Relaxed structures: P3121 GaAsO4(01-12) on P3121 GeO2(01-11)

1 cell of GaAsO4(01-12) on 2 of GeO2(01-11), with [2-1-10] along [2-1-10]; the film is strained by +0.0% and −0.7% in the plane and +1.0% along its normal. The learned potential PET-MAD placed the film on the substrate, for up to three pairs of terminations. DFT then relaxed up to 6 Å on each side of the interface, with the rest of the substrate held and the rest of the film rigid, and the same atoms of each slab alone.

The interface (18 As, 18 Ga, 36 Ge and 144 O atoms), relaxed in r2SCAN+rVV10:
216
Lattice="4.9275 0 0 0 14.1621 0 0 0 56" pbc="T T F"
O 1.923 3.822 7.175
O 4.386 10.903 7.175
Ge 1.347 3.501 8.691
Ge 3.811 10.582 8.691
O 4.547 3.68 9.046
O 2.083 10.761 9.046
O 1.713 1.775 9.234
O 4.177 8.856 9.234
O 2.029 4.395 10.108
O 4.493 11.476 10.108
Ge 3.739 4.542 10.288
Ge 1.275 11.623 10.288
Ge 1.084 0.762 10.41
O 4.21 6.26 10.419
Ge 3.548 7.843 10.41
O 1.747 13.341 10.419
O 4.343 1.021 10.825
O 1.88 8.102 10.825
O 4.205 3.881 11.872
O 1.742 10.962 11.872
Ge 3.634 0.478 12.312
O 1.928 1.11 12.278
Ge 1.17 7.559 12.312
O 4.392 8.191 12.278
O 1.386 5.869 12.451
O 3.85 12.95 12.451
Ge 0.244 4.695 13.05
Ge 2.708 11.776 13.05
O 4.369 1.251 13.686
O 1.905 8.332 13.686
Ge 1.1 1.782 13.794
O 1.296 3.524 13.803
Ge 3.564 8.863 13.794
O 3.76 10.605 13.803
O 4.19 5.61 14.165
O 1.726 12.691 14.165
O 1.726 1.236 15.328
O 4.19 8.317 15.328
O 3.76 3.322 15.691
Ge 3.564 5.064 15.7
O 1.296 10.403 15.691
Ge 1.1 12.145 15.7
O 1.905 5.595 15.807
O 4.369 12.675 15.807
Ge 2.727 2.137 16.449
Ge 0.264 9.218 16.449
O 4.369 5.761 17.092
O 1.905 12.842 17.092
O 3.76 0.952 17.208
Ge 1.1 6.292 17.199
O 1.296 8.033 17.208
Ge 3.564 13.373 17.199
O 1.726 3.039 17.571
O 4.19 10.12 17.571
O 1.726 5.745 18.733
O 4.19 12.826 18.733
O 1.296 0.75 19.096
Ge 1.1 2.492 19.105
O 3.76 7.831 19.096
Ge 3.564 9.573 19.105
O 4.369 3.023 19.212
O 1.905 10.104 19.212
Ge 2.727 6.647 19.855
Ge 0.264 13.727 19.855
O 1.905 3.189 20.497
O 4.369 10.27 20.497
Ge 3.564 3.72 20.605
O 3.76 5.462 20.613
Ge 1.1 10.801 20.605
O 1.296 12.543 20.613
O 4.19 0.467 20.976
O 1.726 7.548 20.976
O 4.19 3.173 22.139
O 1.726 10.254 22.139
O 1.296 5.26 22.501
Ge 1.1 7.001 22.51
O 3.76 12.341 22.501
Ge 3.564 14.082 22.51
O 1.905 0.451 22.618
O 4.369 7.532 22.618
Ge 0.269 4.045 23.266
Ge 2.692 11.202 23.252
O 4.419 0.591 23.886
O 1.383 2.881 23.881
O 3.829 10.015 23.858
O 1.908 7.696 24.042
Ge 3.616 8.322 23.979
Ge 1.143 1.155 24.055
O 4.149 4.919 24.348
O 1.597 11.946 24.358
O 4.319 7.799 25.481
O 1.784 0.743 25.604
O 4.001 2.561 25.834
Ge 3.571 4.254 25.882
Ge 1.046 8.098 25.92
O 1.715 9.667 25.917
Ge 1.159 11.37 25.976
O 1.86 4.54 26.055
O 4.386 11.422 26.251
Ge 3.098 1.274 26.652
O 4.151 14.103 26.953
O 4.315 5.216 27.115
O 1.606 7.062 27.131
O 1.943 12.414 27.067
Ge 1.111 5.354 27.437
Ge 3.648 12.495 27.483
O 2.514 2.059 28.112
O 1.425 4.768 28.985
O 3.978 12.025 29.079
O 1.908 10.512 29.216
O 1.654 13.207 29.733
O 4.166 0.732 29.813
As 3.103 2.019 29.777
O 4.109 6.417 29.794
O 3.804 3.477 30.139
Ga 0.068 4.866 30.227
As 2.534 11.819 30.242
O 1.863 7.827 30.421
O 4.255 9.065 30.62
Ga 1.111 9.511 30.595
O 1.712 1.843 30.667
Ga 0.734 0.208 30.762
As 3.474 7.578 30.842
O 3.629 12.387 31.487
O 1.676 10.957 31.598
O 0.972 4.997 31.778
O 3.53 6.976 32.416
O 0.901 13.896 32.499
O 3.851 1.427 33.127
Ga 3.049 11.724 33.141
O 1.317 8.76 33.186
As 0.638 4.556 33.371
O 4.037 10.198 33.617
As 4.763 0.127 33.747
O 1.363 3.073 33.69
O 3.924 4.353 33.668
Ga 2.252 7.268 33.733
Ga 3.105 2.759 34.129
As 0.685 10.026 34.167
O 1.524 11.48 34.168
O 1.238 5.812 34.307
O 3.754 13.079 34.295
O 0.843 0.55 35.021
O 3.335 7.563 35.166
O 0.87 9.446 35.739
O 3.308 2.309 35.889
O 1.28 3.929 36.617
O 3.697 11.196 36.6
Ga 0.621 0.05 36.779
As 3.068 7.13 36.78
O 3.819 5.656 37.084
As 2.289 2.695 37.181
O 1.443 6.937 37.194
Ga 4.714 9.774 37.178
O 1.444 12.611 37.161
O 3.822 13.89 37.275
Ga 0.618 5.338 37.58
As 3.068 12.418 37.577
O 1.29 1.453 37.745
O 3.702 8.348 37.757
O 3.307 3.085 38.472
O 0.871 10.099 38.617
O 3.333 11.982 39.19
O 0.844 4.845 39.34
O 3.743 6.464 40.067
O 1.234 13.732 40.05
Ga 3.085 2.585 40.23
As 0.605 9.666 40.231
O 1.356 8.192 40.534
O 3.908 0.985 40.611
As 4.752 5.23 40.631
O 3.907 9.473 40.645
Ga 2.25 12.31 40.629
O 1.358 2.263 40.726
As 0.605 0.791 41.027
Ga 3.082 7.874 41.03
O 3.754 3.988 41.196
O 1.238 10.884 41.208
O 0.843 5.621 41.922
O 3.335 12.635 42.067
O 0.87 0.355 42.64
O 3.308 7.381 42.79
O 3.697 2.106 43.501
O 1.28 9 43.518
Ga 0.621 5.121 43.68
As 3.068 12.201 43.681
O 1.464 3.48 43.822
O 3.894 10.765 43.897
Ga 4.758 0.766 44.064
O 3.782 4.84 44.087
As 2.304 7.781 44.072
O 1.483 12.008 44.192
As 3.035 3.375 44.405
O 1.316 6.531 44.583
Ga 0.625 10.35 44.577
O 3.669 13.478 44.716
O 3.333 8.175 45.341
O 0.884 1.222 45.466
O 3.162 2.983 46.064
O 0.831 4.637 46.185
O 0.836 9.843 46.292
O 3.645 11.334 46.638
Ga 3.261 13.037 46.733
As 0.743 0.653 47.057
Ga 3.154 7.706 47.122
O 1.523 13.336 47.134
Ga 1.82 3.441 47.246
O 1.4 7.259 47.439
O 4.067 0.333 47.453
As 0.657 5.759 47.488
O 3.942 6.082 47.629
As 4.76 10.374 47.599
O 1.317 1.869 48.05
O 3.811 9.056 48.091
O 1.407 4.683 48.6
O 0.562 11.16 48.796

The strained slab of P3121 GaAsO4(01-12) alone (18 As, 18 Ga and 72 O atoms), relaxed in r2SCAN+rVV10:
108
Lattice="4.9275 0 0 0 14.1621 0 0 0 33.6" pbc="T T F"
O 3.663 3.309 7.031
O 1.655 10.469 7.196
O 3.516 6.09 7.581
O 0.983 13.094 7.561
O 1.244 1.961 7.952
As 2.891 2.266 8.135
O 3.778 8.821 8.107
O 3.588 0.735 8.191
O 1.373 7.647 8.253
Ga 0.597 9.3 8.271
As 1.545 11.719 8.349
Ga 4.088 4.572 8.404
Ga 0.432 0.396 8.498
As 3.014 7.388 8.524
O 0.455 10.849 9.35
O 2.917 12.081 9.273
O 3.104 3.337 9.459
O 0.573 4.931 9.53
O 3.289 6.911 10.122
O 0.725 13.964 10.214
O 3.69 1.41 11.045
O 1.236 8.732 10.965
Ga 3.056 11.685 11.082
As 0.49 4.571 11.201
O 1.216 3.082 11.514
As 4.693 0.171 11.557
Ga 2.186 7.257 11.554
O 3.901 10.117 11.555
O 3.843 4.473 11.775
O 1.395 11.45 11.828
Ga 2.987 2.846 11.926
As 0.604 9.972 11.951
O 1.209 5.798 12.094
O 3.725 13.064 12.082
O 0.814 0.535 12.808
O 3.306 7.548 12.953
O 0.841 9.431 13.526
O 3.279 2.295 13.676
O 1.251 3.914 14.404
O 3.668 11.182 14.387
Ga 0.592 0.035 14.566
As 3.039 7.115 14.567
O 3.79 5.642 14.871
O 1.415 12.596 14.948
As 2.26 2.68 14.968
O 1.414 6.923 14.981
Ga 4.685 9.759 14.965
O 3.793 13.875 15.062
Ga 0.589 5.323 15.367
As 3.039 12.403 15.364
O 1.261 1.438 15.532
O 3.673 8.333 15.544
O 3.278 3.071 16.259
O 0.842 10.084 16.404
O 3.304 11.967 16.977
O 0.815 4.83 17.127
O 1.205 13.717 17.837
O 3.714 6.45 17.854
Ga 3.056 2.571 18.017
As 0.576 9.651 18.018
O 1.327 8.177 18.321
O 3.879 0.97 18.398
As 4.723 5.216 18.418
O 3.878 9.458 18.432
Ga 2.221 12.295 18.416
O 1.329 2.249 18.513
As 0.576 0.776 18.814
Ga 3.053 7.859 18.817
O 3.725 3.974 18.983
O 1.209 10.869 18.995
O 0.814 5.606 19.709
O 3.306 12.62 19.854
O 0.841 0.341 20.427
O 3.279 7.366 20.577
O 3.668 2.091 21.288
O 1.251 8.985 21.305
Ga 0.592 5.106 21.467
As 3.039 12.187 21.468
O 1.435 3.465 21.609
O 3.865 10.75 21.684
Ga 4.729 0.751 21.851
O 3.753 4.825 21.874
As 2.275 7.766 21.859
O 1.454 11.993 21.979
As 3.006 3.36 22.192
O 1.287 6.516 22.37
Ga 0.596 10.336 22.364
O 3.64 13.464 22.503
O 3.304 8.16 23.128
O 0.855 1.207 23.253
O 3.134 2.968 23.851
O 0.802 4.622 23.972
O 0.807 9.828 24.079
O 3.616 11.319 24.425
Ga 3.232 13.022 24.52
As 0.714 0.639 24.845
Ga 3.125 7.691 24.909
O 1.494 13.322 24.921
Ga 1.791 3.426 25.033
O 4.038 0.318 25.24
O 1.371 7.244 25.226
As 0.628 5.745 25.275
O 3.913 6.067 25.416
As 4.731 10.359 25.386
O 1.288 1.854 25.837
O 3.782 9.042 25.878
O 1.378 4.668 26.387
O 0.533 11.145 26.583
